Relaxed structures from a DFT study of the etch step (*N)3Si(NH2) + HF(g) + NH3(g) → (*N)3SiF + NH3(g) + NH3(g) (HF replacing NH2, with NH3 as the proton's relay) on β-Si3N4(10-10) with 4.5 NH2 and 4.5 NH per nm²

They can include metastable forms, forms that only their symmetry keeps from distorting, and reference structures, such as a clean host or a free molecule. Many lattices were held, and may come from another functional. Learned potentials proposed many of the starting structures, and made any amorphous part.

A slab (1 F, 34 H, 55 N and 36 Si atoms), relaxed in r2SCAN+rVV10 with the first 48 atoms held:
126
Lattice="11.5584 0 0 -1.5723 11.451 0 0 0 25" pbc="T T F"
H 10.957 0.417 6
H 8.768 2.325 6
H 6.58 4.234 6
H 4.391 6.142 6
H 2.203 8.051 6
H 0.014 9.96 6
H 4.838 0.961 7.159
H 2.649 2.869 7.159
H 0.461 4.778 7.159
H 9.831 6.686 7.159
H 7.642 8.595 7.159
H 5.454 10.504 7.159
Si 10.872 0.317 7.477
Si 8.683 2.225 7.477
Si 6.495 4.134 7.477
Si 4.306 6.042 7.477
Si 2.118 7.951 7.477
Si -0.071 9.859 7.477
N 5.232 0.477 7.955
N 9.247 0.663 7.975
N 3.044 2.386 7.955
N 7.058 2.571 7.975
N 0.855 4.294 7.955
N 4.87 4.48 7.975
N 10.225 6.203 7.955
N 2.681 6.388 7.975
N 8.037 8.111 7.955
N 0.493 8.297 7.975
N 5.848 10.02 7.955
N 9.863 10.205 7.975
N 0.355 1.511 8.179
N 9.725 3.42 8.179
N 7.536 5.328 8.179
N 5.348 7.237 8.179
N 3.159 9.145 8.179
N 0.971 11.054 8.179
Si 1.998 1.187 8.629
Si -0.191 3.095 8.629
Si 9.18 5.003 8.629
Si 6.991 6.912 8.629
Si 4.803 8.82 8.629
Si 2.614 10.729 8.629
Si 6.138 1.516 8.997
Si 3.95 3.425 8.997
Si 1.761 5.333 8.997
Si -0.427 7.242 8.997
Si 8.943 9.15 8.997
Si 6.754 11.059 8.997
N 7.25 0.597 9.95
N 5.063 2.509 9.948
N 2.878 4.419 9.948
N 0.695 6.333 9.939
N 10.051 8.224 9.95
N 7.865 10.138 9.954
N 7.095 6.988 10.347
N 2.125 1.272 10.357
N -0.063 3.186 10.358
N 9.317 5.111 10.354
N 4.914 8.895 10.354
N 2.734 10.811 10.356
Si 3.226 0.333 11.306
Si 1.041 2.246 11.298
Si 10.412 4.172 11.307
Si 8.216 6.069 11.297
Si 6.026 7.965 11.304
Si 3.838 9.872 11.305
Si 7.362 0.703 11.68
Si 5.169 2.613 11.676
Si 2.993 4.541 11.675
Si 0.812 6.446 11.665
Si 10.156 8.336 11.681
Si 7.972 10.25 11.686
N 0.235 8.008 12.145
N 8.992 0.376 12.172
N 6.794 2.27 12.168
N 4.611 4.178 12.179
N 2.441 6.109 12.158
N 9.602 9.908 12.175
N 0.137 1.199 12.336
N 4.12 1.404 12.322
N 9.494 3.116 12.326
N 1.949 3.314 12.317
N 7.307 5.016 12.32
N -0.175 5.184 12.327
N 9.135 7.111 12.287
N 2.929 8.832 12.343
N 6.923 9.041 12.294
N 0.747 10.74 12.349
N 4.73 10.951 12.308
N 5.134 6.924 12.361
Si 10.075 1.557 12.839
Si 7.872 3.458 12.82
H 0.457 4.549 12.827
Si 5.692 5.361 12.839
Si 1.314 9.172 12.837
Si -0.876 11.083 12.832
Si 3.516 7.29 12.877
H 4.574 0.886 13.069
H 2.416 2.792 13.054
H 5.061 10.517 13.162
H 8.935 7.049 13.281
H 7.059 8.75 13.254
H -0.594 5.921 14.088
N 7.823 3.234 14.535
N 10.073 1.38 14.558
N 5.591 5.248 14.556
N 3.538 7.263 14.586
N 1.244 8.953 14.555
N -0.909 10.871 14.552
H 6.923 2.951 14.898
H 0.442 9.447 14.948
H 9.722 11.037 14.936
H 1.305 0.036 15.044
H 9.231 1.801 14.953
H 10.875 1.82 14.997
H 5.22 4.4 14.957
N -0.733 6.348 15.02
H 4.199 6.582 14.957
H -0.235 7.242 15.006
H 2.092 9.215 15.046
H 8.138 4.049 15.058
H 6.414 5.562 15.063
H 2.648 7.236 15.063
F 8.405 6.284 15.188
H 9.503 6.362 15.186
H -0.278 5.759 15.709

A slab (1 F, 34 H, 55 N and 36 Si atoms), relaxed in r2SCAN+rVV10 with the first 48 atoms held:
126
Lattice="11.5584 0 0 -1.5723 11.451 0 0 0 25" pbc="T T F"
H 10.957 0.417 6
H 8.768 2.325 6
H 6.58 4.234 6
H 4.391 6.142 6
H 2.203 8.051 6
H 0.014 9.96 6
H 4.838 0.961 7.159
H 2.649 2.869 7.159
H 0.461 4.778 7.159
H 9.831 6.686 7.159
H 7.642 8.595 7.159
H 5.454 10.504 7.159
Si 10.872 0.317 7.477
Si 8.683 2.225 7.477
Si 6.495 4.134 7.477
Si 4.306 6.042 7.477
Si 2.118 7.951 7.477
Si -0.071 9.859 7.477
N 5.232 0.477 7.955
N 9.247 0.663 7.975
N 3.044 2.386 7.955
N 7.058 2.571 7.975
N 0.855 4.294 7.955
N 4.87 4.48 7.975
N 10.225 6.203 7.955
N 2.681 6.388 7.975
N 8.037 8.111 7.955
N 0.493 8.297 7.975
N 5.848 10.02 7.955
N 9.863 10.205 7.975
N 0.355 1.511 8.179
N 9.725 3.42 8.179
N 7.536 5.328 8.179
N 5.348 7.237 8.179
N 3.159 9.145 8.179
N 0.971 11.054 8.179
Si 1.998 1.187 8.629
Si -0.191 3.095 8.629
Si 9.18 5.003 8.629
Si 6.991 6.912 8.629
Si 4.803 8.82 8.629
Si 2.614 10.729 8.629
Si 6.138 1.516 8.997
Si 3.95 3.425 8.997
Si 1.761 5.333 8.997
Si -0.427 7.242 8.997
Si 8.943 9.15 8.997
Si 6.754 11.059 8.997
N 7.25 0.599 9.947
N 5.061 2.508 9.946
N 2.872 4.414 9.946
N 0.683 6.322 9.949
N 10.062 8.241 9.945
N 7.868 10.142 9.947
N 2.125 1.267 10.355
N -0.063 3.178 10.352
N 9.303 5.087 10.355
N 7.115 6.996 10.358
N 4.927 8.899 10.358
N 2.74 10.806 10.357
Si 3.238 0.343 11.305
Si 1.047 2.249 11.303
Si 10.413 4.149 11.302
Si 8.221 6.064 11.305
Si 6.037 7.971 11.308
Si 3.852 9.882 11.308
Si 7.364 0.719 11.677
Si 5.177 2.626 11.676
Si 2.988 4.529 11.673
Si 0.798 6.431 11.675
Si 10.165 8.347 11.673
Si 7.979 10.259 11.676
N 8.994 0.375 12.159
N 6.806 2.289 12.158
N 4.618 4.2 12.151
N 2.429 6.103 12.151
N 0.239 8.006 12.163
N 9.609 9.916 12.166
N 0.146 1.202 12.346
N 4.142 1.406 12.306
N 9.513 3.102 12.336
N 1.945 3.321 12.292
N 7.325 5.014 12.345
N -0.26 5.233 12.303
N 9.143 7.116 12.335
N 6.956 9.029 12.309
N 0.761 10.741 12.348
N 4.758 10.946 12.31
N 5.141 6.929 12.364
N 2.953 8.832 12.358
Si 10.078 1.542 12.841
Si 5.706 5.352 12.842
Si 3.513 7.259 12.834
Si 1.328 9.176 12.832
Si -0.863 11.089 12.832
Si 7.896 3.449 12.85
H 9.737 6.486 12.879
H 4.521 0.952 13.128
H 7.355 8.553 13.11
H 5.154 10.481 13.119
H 2.203 2.953 13.199
H -0.045 4.858 13.222
N 3.455 7.006 14.545
N 10.045 1.301 14.552
N 7.898 3.224 14.554
N 5.674 5.108 14.551
N 1.258 8.975 14.562
N -0.885 10.887 14.558
H 9.789 7.335 14.768
H 9.107 1.474 14.908
H 2.534 7.141 14.947
H 0.444 9.483 14.922
H 9.756 11.158 14.917
H 1.356 0.057 15.008
H 10.648 1.965 15.036
H 7.021 3.478 14.994
H 8.679 3.678 15.024
H 4.776 5.361 14.956
H 2.085 9.322 15.038
H 6.407 5.594 15.057
H -0.161 7.436 15.051
H 4.125 7.544 15.084
F 10.671 4.486 15.246
H 10.617 5.512 15.298
N 10.536 6.971 15.357
H 10.353 7.29 16.303

A slab (1 F, 34 H, 55 N and 36 Si atoms), relaxed in r2SCAN+rVV10 with the first 48 atoms held:
126
Lattice="11.5584 0 0 -1.5723 11.451 0 0 0 25" pbc="T T F"
H 10.957 0.417 6
H 8.768 2.325 6
H 6.58 4.234 6
H 4.391 6.142 6
H 2.203 8.051 6
H 0.014 9.96 6
H 4.838 0.961 7.159
H 2.649 2.869 7.159
H 0.461 4.778 7.159
H 9.831 6.686 7.159
H 7.642 8.595 7.159
H 5.454 10.504 7.159
Si 10.872 0.317 7.477
Si 8.683 2.225 7.477
Si 6.495 4.134 7.477
Si 4.306 6.042 7.477
Si 2.118 7.951 7.477
Si -0.071 9.859 7.477
N 5.232 0.477 7.955
N 9.247 0.663 7.975
N 3.044 2.386 7.955
N 7.058 2.571 7.975
N 0.855 4.294 7.955
N 4.87 4.48 7.975
N 10.225 6.203 7.955
N 2.681 6.388 7.975
N 8.037 8.111 7.955
N 0.493 8.297 7.975
N 5.848 10.02 7.955
N 9.863 10.205 7.975
N 0.355 1.511 8.179
N 9.725 3.42 8.179
N 7.536 5.328 8.179
N 5.348 7.237 8.179
N 3.159 9.145 8.179
N 0.971 11.054 8.179
Si 1.998 1.187 8.629
Si -0.191 3.095 8.629
Si 9.18 5.003 8.629
Si 6.991 6.912 8.629
Si 4.803 8.82 8.629
Si 2.614 10.729 8.629
Si 6.138 1.516 8.997
Si 3.95 3.425 8.997
Si 1.761 5.333 8.997
Si -0.427 7.242 8.997
Si 8.943 9.15 8.997
Si 6.754 11.059 8.997
N 7.249 0.599 9.946
N 5.061 2.508 9.946
N 2.875 4.421 9.948
N 10.056 8.234 9.95
N 7.867 10.14 9.946
N 0.687 6.324 9.953
N 2.125 1.27 10.355
N -0.062 3.179 10.352
N 9.3 5.08 10.351
N 7.12 6.993 10.355
N 4.93 8.902 10.357
N 2.742 10.813 10.356
Si 3.236 0.344 11.303
Si 1.044 2.25 11.306
Si 10.409 4.147 11.302
Si 8.226 6.057 11.304
Si 6.044 7.973 11.302
Si 3.854 9.887 11.303
Si 7.364 0.72 11.675
Si 5.176 2.622 11.675
Si 2.984 4.529 11.677
Si 0.793 6.427 11.683
Si 10.161 8.343 11.679
Si 7.977 10.258 11.675
N 8.992 0.374 12.151
N 6.804 2.289 12.157
N 4.614 4.194 12.153
N 2.428 6.103 12.184
N 0.234 8.001 12.172
N 9.608 9.917 12.162
N 0.143 1.2 12.345
N 4.14 1.403 12.314
N 9.512 3.1 12.339
N 1.953 3.311 12.304
N -0.254 5.222 12.293
N 5.142 6.917 12.339
N 9.114 7.134 12.313
N 2.945 8.835 12.342
N 6.937 9.041 12.314
N 0.76 10.741 12.344
N 4.753 10.95 12.314
N 7.327 5.013 12.35
Si 10.076 1.538 12.841
Si 5.706 5.348 12.827
Si 3.527 7.276 12.827
Si 1.321 9.175 12.818
Si -0.866 11.087 12.835
Si 7.897 3.445 12.854
H 4.568 0.914 13.093
H 2.318 2.857 13.133
H 9.488 6.669 13.133
H 7.363 8.552 13.095
H 5.181 10.461 13.094
H -0.09 4.865 13.227
N 10.033 1.278 14.547
N 5.661 5.112 14.54
N 7.891 3.22 14.556
N 3.542 7.129 14.563
N 1.263 8.963 14.552
N -0.886 10.872 14.556
H 9.084 1.4 14.893
H 0.349 9.297 14.88
H 9.766 11.173 14.922
H 10.59 1.976 15.038
H 7.016 3.478 14.997
H 8.677 3.651 15.035
H 4.762 5.325 14.958
H 4.4 7.486 14.969
H 2.756 7.616 14.985
H 1.953 9.547 15.021
H -0.186 11.448 15.016
H 6.385 5.597 15.058
H 1.765 5.651 15.182
H 0.685 6.855 15.219
F 10.717 4.186 15.26
H -0.136 4.935 15.409
N 0.873 5.921 15.596
H 1.045 6.043 16.59

A slab (1 F, 28 H, 53 N and 36 Si atoms), relaxed in r2SCAN+rVV10 with the first 48 atoms held:
118
Lattice="11.5584 0 0 -1.5723 11.451 0 0 0 25" pbc="T T F"
H 10.957 0.417 6
H 8.768 2.325 6
H 6.58 4.234 6
H 4.391 6.142 6
H 2.203 8.051 6
H 0.014 9.96 6
H 4.838 0.961 7.159
H 2.649 2.869 7.159
H 0.461 4.778 7.159
H 9.831 6.686 7.159
H 7.642 8.595 7.159
H 5.454 10.504 7.159
Si 10.872 0.317 7.477
Si 8.683 2.225 7.477
Si 6.495 4.134 7.477
Si 4.306 6.042 7.477
Si 2.118 7.951 7.477
Si -0.071 9.859 7.477
N 5.232 0.477 7.955
N 9.247 0.663 7.975
N 3.044 2.386 7.955
N 7.058 2.571 7.975
N 0.855 4.294 7.955
N 4.87 4.48 7.975
N 10.225 6.203 7.955
N 2.681 6.388 7.975
N 8.037 8.111 7.955
N 0.493 8.297 7.975
N 5.848 10.02 7.955
N 9.863 10.205 7.975
N 0.355 1.511 8.179
N 9.725 3.42 8.179
N 7.536 5.328 8.179
N 5.348 7.237 8.179
N 3.159 9.145 8.179
N 0.971 11.054 8.179
Si 1.998 1.187 8.629
Si -0.191 3.095 8.629
Si 9.18 5.003 8.629
Si 6.991 6.912 8.629
Si 4.803 8.82 8.629
Si 2.614 10.729 8.629
Si 6.138 1.516 8.997
Si 3.95 3.425 8.997
Si 1.761 5.333 8.997
Si -0.427 7.242 8.997
Si 8.943 9.15 8.997
Si 6.754 11.059 8.997
N 7.249 0.595 9.944
N 5.059 2.504 9.941
N 2.876 4.417 9.95
N 0.689 6.325 9.949
N 10.056 8.234 9.949
N 7.869 10.144 9.949
N 2.123 1.28 10.352
N -0.073 3.179 10.357
N 9.299 5.087 10.358
N 7.111 6.993 10.358
N 4.93 8.907 10.354
N 2.743 10.823 10.352
Si 3.235 0.355 11.295
Si 1.041 2.253 11.307
Si 10.41 4.161 11.309
Si 8.222 6.069 11.31
Si 6.039 7.981 11.309
Si 3.856 9.894 11.296
Si 7.37 0.706 11.67
Si 5.173 2.615 11.663
Si 2.992 4.535 11.681
Si 0.813 6.429 11.679
Si 10.16 8.354 11.679
Si 7.992 10.267 11.68
N 6.802 2.277 12.137
N 8.998 0.39 12.157
N 4.63 4.183 12.152
N 2.45 6.109 12.171
N 0.239 8 12.153
N 9.624 9.931 12.166
N 0.135 1.208 12.344
N 4.132 1.411 12.307
N 1.947 3.321 12.306
N -0.238 5.225 12.31
N 9.126 7.136 12.309
N 2.929 8.844 12.312
N 6.943 9.055 12.298
N 0.752 10.749 12.32
N 4.75 10.954 12.31
N 9.499 3.128 12.365
N 7.318 5.028 12.371
N 5.133 6.94 12.358
Si 1.314 9.196 12.728
Si 7.863 3.449 12.821
Si 5.674 5.376 12.831
Si 10.079 1.557 12.85
Si 3.512 7.311 12.875
Si -0.856 11.113 12.869
H 4.501 0.941 13.125
H 0.131 4.765 13.134
H 9.495 6.686 13.139
H 5.108 10.496 13.14
H 2.287 2.877 13.151
H 7.24 8.653 13.179
F 1.24 9.095 14.345
N 7.724 3.153 14.519
N 5.416 5.293 14.537
N 10.089 1.331 14.557
N 3.477 7.404 14.581
N -0.772 11.064 14.576
H 6.888 2.7 14.855
H 9.245 1.677 15.002
H 10.901 1.717 15.024
H 5.479 4.382 14.965
H 2.703 7.884 15.014
H -0.141 10.399 14.996
H 5.922 5.964 15.104
H 3.749 6.568 15.077
H 9.91 11.127 15.076
H 8.063 3.83 15.188
